Relaxed surfaces of Pt2AgAu3 (Amm2)

Miller indices refer to the conventional cell with roughly a = 9.4 Å, b = 8.6 Å, c = 4.9 Å. A slab's termination, or an adsorbate's site, needn't be the most stable one. Unless it was free, the lattice is the bulk crystal's, which may come from another functional.

A (100) slab (2 Ag, 6 Au and 4 Pt atoms), relaxed in r2SCAN with the first 6 atoms held:
12
Lattice="4.9255 0 0 -2.4291 4.2849 0 0 0 21.5074" pbc="T T F"
Au 3.27 2.812 5.913
Au 0.834 4.231 5.913
Pt 0.781 1.34 6.019
Pt 0.046 0.079 8.308
Ag 2.475 1.471 8.308
Ag 0.059 2.879 8.308
Au 3.26 2.813 10.647
Au 0.839 4.223 10.647
Pt 0.782 1.342 10.669
Pt 0.024 0.041 12.98
Au 2.471 1.443 13.11
Au 0.037 2.861 13.11

A (100) slab with OH added as an adsorbate (6 Ag, 18 Au, 1 H, 1 O and 12 Pt atoms), relaxed in r2SCAN with the first 18 atoms held:
38
Lattice="-7.3547 4.2849 0 -0.0673 -8.5698 0 0 0 21.5074" pbc="T T F"
Au -1.723 -5.757 5.913
Au -4.159 -4.339 5.913
Au -4.152 -1.473 5.913
Au -6.588 -0.054 5.913
Au -1.662 -0.054 5.913
Au -6.582 2.812 5.913
Pt -6.641 -2.945 6.019
Pt -1.716 -2.945 6.019
Pt -4.145 1.34 6.019
Ag -2.518 -7.099 8.308
Ag -4.934 -5.691 8.308
Pt -7.376 -4.206 8.308
Pt -2.451 -4.206 8.308
Ag -4.947 -2.814 8.308
Ag -7.363 -1.406 8.308
Ag -2.437 -1.406 8.308
Pt -4.88 0.079 8.308
Ag -7.376 1.471 8.308
Au -4.155 -1.48 10.645
Au -6.587 -0.064 10.647
Au -1.654 -0.075 10.638
Au -6.595 2.807 10.64
Au -1.735 -5.767 10.663
Au -4.153 -4.358 10.67
Pt -6.645 -2.957 10.653
Pt -1.737 -2.995 10.696
Pt -4.15 1.324 10.656
Pt -7.419 -4.261 13
Pt -4.926 0.018 13.005
Pt -2.478 -4.213 13.086
Au -4.979 -2.837 13.116
Au -7.387 -1.438 13.118
Au -2.474 -1.396 13.136
Au -2.47 1.415 13.111
Au -7.37 1.453 13.13
Au -4.92 2.841 13.125
O -2.578 -4.52 15.035
H -2.945 -3.718 15.429

A (100) slab with OH added as an adsorbate (6 Ag, 18 Au, 1 H, 1 O and 12 Pt atoms), relaxed in r2SCAN with the first 18 atoms held:
38
Lattice="-7.3547 4.2849 0 -0.0673 -8.5698 0 0 0 21.5074" pbc="T T F"
Au -2.511 -7.107 5.891
Au -4.944 -5.689 5.891
Au -4.94 -2.822 5.891
Au -7.373 -1.404 5.891
Au -2.448 -1.404 5.891
Au -7.369 1.463 5.891
Pt -7.386 -4.223 6.018
Pt -2.46 -4.223 6.018
Pt -4.89 0.062 6.018
Pt -6.632 -2.93 8.342
Pt -1.707 -2.93 8.342
Pt -4.136 1.355 8.342
Au -1.721 -5.73 8.35
Au -4.136 -4.323 8.35
Au -4.15 -1.445 8.35
Au -6.565 -0.038 8.35
Au -1.64 -0.038 8.35
Au -6.579 2.84 8.35
Ag -2.482 -7.074 10.691
Ag -4.924 -5.651 10.692
Pt -2.437 -4.188 10.684
Pt -7.329 -4.138 10.734
Ag -4.915 -2.775 10.713
Ag -7.338 -1.364 10.716
Ag -2.411 -1.367 10.687
Pt -4.86 0.105 10.691
Ag -7.349 1.506 10.69
Pt -1.695 -2.899 12.982
Pt -4.119 1.396 12.987
Au -1.723 -5.711 13.093
Au -4.13 -4.304 13.095
Pt -6.664 -2.942 13.081
Au -4.116 -1.419 13.089
Au -6.564 0.005 13.104
Au -1.669 -0.029 13.107
Au -6.566 2.831 13.099
O -6.35 -2.492 15.004
H -7.21 -2.469 15.44

A (100) slab with O2H added as an adsorbate (6 Ag, 18 Au, 1 H, 2 O and 12 Pt atoms), relaxed in r2SCAN with the first 18 atoms held:
39
Lattice="-7.3547 4.2849 0 -0.0673 -8.5698 0 0 0 21.5074" pbc="T T F"
Au -1.723 -5.757 5.913
Au -4.159 -4.339 5.913
Au -4.152 -1.473 5.913
Au -6.588 -0.054 5.913
Au -1.662 -0.054 5.913
Au -6.582 2.812 5.913
Pt -6.641 -2.945 6.019
Pt -1.716 -2.945 6.019
Pt -4.145 1.34 6.019
Ag -2.518 -7.099 8.308
Ag -4.934 -5.691 8.308
Pt -7.376 -4.206 8.308
Pt -2.451 -4.206 8.308
Ag -4.947 -2.814 8.308
Ag -7.363 -1.406 8.308
Ag -2.437 -1.406 8.308
Pt -4.88 0.079 8.308
Ag -7.376 1.471 8.308
Au -1.729 -5.764 10.65
Au -4.159 -4.347 10.647
Au -4.168 -1.478 10.635
Au -6.581 -0.068 10.637
Pt -6.669 -2.99 10.699
Pt -1.718 -2.963 10.65
Au -1.653 -0.073 10.669
Pt -4.144 1.323 10.653
Au -6.592 2.805 10.667
Pt -2.498 -4.266 13.007
Pt -4.925 0.02 13.004
Au -0.044 -5.681 13.123
Pt -7.396 -4.228 13.094
Au -0.043 -2.864 13.125
Au -4.943 -2.834 13.132
Au -2.501 -1.45 13.105
Au -2.49 1.446 13.121
Au -4.894 2.847 13.122
O -7.339 4.218 15.068
O -1.153 0.518 15.632
H -1.739 -0.253 15.721

A (100) slab with O2H added as an adsorbate (6 Ag, 18 Au, 1 H, 2 O and 12 Pt atoms), relaxed in r2SCAN with the first 18 atoms held:
39
Lattice="-7.3547 4.2849 0 -0.0673 -8.5698 0 0 0 21.5074" pbc="T T F"
Au -2.511 -7.107 5.891
Au -4.944 -5.689 5.891
Au -4.94 -2.822 5.891
Au -7.373 -1.404 5.891
Au -2.448 -1.404 5.891
Au -7.369 1.463 5.891
Pt -7.386 -4.223 6.018
Pt -2.46 -4.223 6.018
Pt -4.89 0.062 6.018
Pt -6.632 -2.93 8.342
Pt -1.707 -2.93 8.342
Pt -4.136 1.355 8.342
Au -1.721 -5.73 8.35
Au -4.136 -4.323 8.35
Au -4.15 -1.445 8.35
Au -6.565 -0.038 8.35
Au -1.64 -0.038 8.35
Au -6.579 2.84 8.35
Ag -2.491 -7.072 10.684
Ag -4.93 -5.644 10.692
Pt -2.441 -4.178 10.681
Pt -7.338 -4.125 10.739
Ag -4.921 -2.769 10.715
Ag -7.345 -1.356 10.714
Ag -2.417 -1.361 10.686
Pt -4.875 0.112 10.691
Ag -7.354 1.514 10.691
Pt -1.687 -2.9 12.982
Pt -4.103 1.397 12.985
Au -1.719 -5.711 13.078
Au -4.123 -4.306 13.095
Pt -6.633 -2.945 13.089
Au -4.102 -1.418 13.088
Au -6.549 0.004 13.095
Au -1.651 -0.027 13.105
Au -6.557 2.825 13.107
O -6.38 -2.716 15.064
O -6.633 -1.381 15.525
H -0.203 -5.726 15.813
